Relaxed surfaces of TePbMgO6 (P42nm)

Miller indices refer to the conventional cell with roughly a = 4.8 Å, c = 9.5 Å. A slab's termination, or an adsorbate's site, needn't be the most stable one. Unless it was free, the lattice is the bulk crystal's, which may come from another functional.

A (110) slab with H added as an adsorbate (1 H, 6 Mg, 36 O, 6 Pb and 6 Te atoms, net moment 1 μB), relaxed in r2SCAN with the first 18 atoms held:
55
Lattice="6.7411 0 0 0 9.4982 0 0 0 24.0275" pbc="T T F"
O 0.05 0.024 6.018
O 6.727 6.116 5.952
O 6.738 3.24 6.117
O 2.078 1.377 7.212
O 4.606 1.379 7.154
Te 6.712 4.71 7.22
O 1.991 4.827 7.222
O 4.694 4.816 7.17
Pb 6.72 7.906 7.169
O 4.513 8.038 7.2
Mg 6.71 1.556 7.26
Pb 3.341 3.199 7.387
Mg 3.349 6.335 7.478
O 2.154 8.02 7.457
Te 3.349 9.478 7.555
O 6.695 3.297 8.613
O 6.685 6.171 8.559
O 6.659 0.024 8.86
O 3.399 0.12 9.407
O 3.341 3.235 9.517
O 3.344 6.162 9.463
Pb 6.707 3.209 10.747
O 1.42 4.814 10.739
O 5.283 4.846 10.715
Mg 6.717 6.322 10.681
Pb 3.333 7.894 10.748
Te 6.695 0.017 10.752
O 1.276 1.436 10.804
O 5.395 1.453 10.831
Te 3.353 4.709 10.79
O 1.209 8.005 10.784
O 5.458 7.989 10.794
Mg 3.342 1.681 10.901
O 3.433 3.361 12.074
O 3.337 6.196 12.053
O 3.299 0.068 12.195
O 6.66 0.004 12.705
O 6.736 6.118 12.836
O 6.68 3.245 12.918
H 4.394 4.042 13.41
Mg 3.295 6.209 14.005
Te 3.271 9.436 14.045
Mg 6.552 1.544 14.162
O 4.699 4.627 14.162
Te 6.736 4.707 14.199
O 4.456 7.912 14.212
Pb 6.63 7.853 14.155
O 2.082 7.952 14.326
O 1.926 4.81 14.355
O 1.917 1.187 14.472
O 4.528 1.159 14.618
O 0.138 3.233 15.421
O 6.495 6.118 15.453
O 6.607 9.492 15.547
Pb 2.462 3.069 15.702

A (110) slab with H added as an adsorbate (1 H, 6 Mg, 36 O, 6 Pb and 6 Te atoms, net moment 1 μB), relaxed in r2SCAN with the first 18 atoms held:
55
Lattice="6.7411 0 0 0 9.4982 0 0 0 24.0275" pbc="T T F"
O 0.05 0.024 6.018
O 6.727 6.116 5.952
O 6.738 3.24 6.117
O 2.078 1.377 7.212
O 4.606 1.379 7.154
Te 6.712 4.71 7.22
O 1.991 4.827 7.222
O 4.694 4.816 7.17
Pb 6.72 7.906 7.169
O 4.513 8.038 7.2
Mg 6.71 1.556 7.26
Pb 3.341 3.199 7.387
Mg 3.349 6.335 7.478
O 2.154 8.02 7.457
Te 3.349 9.478 7.555
O 6.695 3.297 8.613
O 6.685 6.171 8.559
O 6.659 0.024 8.86
O 3.404 0.117 9.397
O 3.343 3.249 9.532
O 3.361 6.159 9.453
O 1.432 4.837 10.733
O 5.259 4.824 10.748
Mg 6.703 6.328 10.717
Pb 3.328 7.885 10.727
Te 6.692 0.021 10.752
O 1.286 1.428 10.787
O 5.4 1.463 10.806
Mg 3.346 1.65 10.817
Pb 6.725 3.21 10.776
Te 3.348 4.727 10.793
O 1.208 8.006 10.781
O 5.456 7.994 10.789
O 3.388 0.064 12.117
O 3.331 3.294 12.062
O 3.344 6.202 12.054
O 6.677 0.04 12.704
O 6.694 6.169 12.846
O 6.714 3.31 12.922
Mg 3.332 6.361 14.025
Te 3.323 9.483 13.961
Pb 6.698 7.911 14.144
O 2.128 8.02 14.16
O 2.031 1.302 14.269
Mg 6.702 1.633 14.255
Pb 3.318 3.266 14.323
Te 6.696 4.778 14.269
O 4.736 4.941 14.269
O 1.918 4.955 14.28
O 4.511 8.035 14.328
O 4.612 1.282 14.399
O 6.699 3.323 15.411
O 6.692 6.265 15.49
O 0.06 0.02 15.557
H 6.076 9.417 16.182

A (110) slab (6 Mg, 36 O, 6 Pb and 6 Te atoms), relaxed in r2SCAN with the first 18 atoms held:
54
Lattice="6.7411 0 0 0 9.4982 0 0 0 24.0275" pbc="T T F"
O 0.05 0.024 6.018
O 6.727 6.116 5.952
O 6.738 3.24 6.117
O 2.078 1.377 7.212
O 4.606 1.379 7.154
Te 6.712 4.71 7.22
O 1.991 4.827 7.222
O 4.694 4.816 7.17
Pb 6.72 7.906 7.169
O 4.513 8.038 7.2
Mg 6.71 1.556 7.26
Pb 3.341 3.199 7.387
Mg 3.349 6.335 7.478
O 2.154 8.02 7.457
Te 3.349 9.478 7.555
O 6.695 3.297 8.613
O 6.685 6.171 8.559
O 6.659 0.024 8.86
O 3.43 0.111 9.394
O 3.389 3.27 9.523
O 3.397 6.177 9.456
O 1.315 1.461 10.705
O 1.45 4.836 10.723
O 1.25 7.988 10.715
Te 6.736 0.025 10.764
O 5.414 1.46 10.825
Mg 3.364 1.641 10.765
Pb 6.735 3.203 10.766
Te 3.363 4.751 10.765
O 5.277 4.836 10.807
Mg 6.734 6.337 10.764
Pb 3.365 7.9 10.764
O 5.478 7.99 10.812
O 3.336 3.27 12.007
O 3.292 0.109 12.136
O 3.33 6.179 12.073
O 0.075 0.023 12.667
O 0.05 3.299 12.919
O 0.043 6.171 12.969
Te 3.385 9.481 13.976
Pb 3.368 3.203 14.142
Mg 3.387 6.339 14.051
O 4.581 8.025 14.065
O 4.65 1.389 14.296
Mg 0.017 1.561 14.271
Te 0.012 4.712 14.312
O 4.737 4.818 14.301
O 2.225 8.041 14.349
O 2.124 1.376 14.385
O 2.035 4.831 14.369
Pb 0.018 7.908 14.357
O 0.001 3.243 15.417
O 6.673 0.027 15.508
O 6.726 6.119 15.577
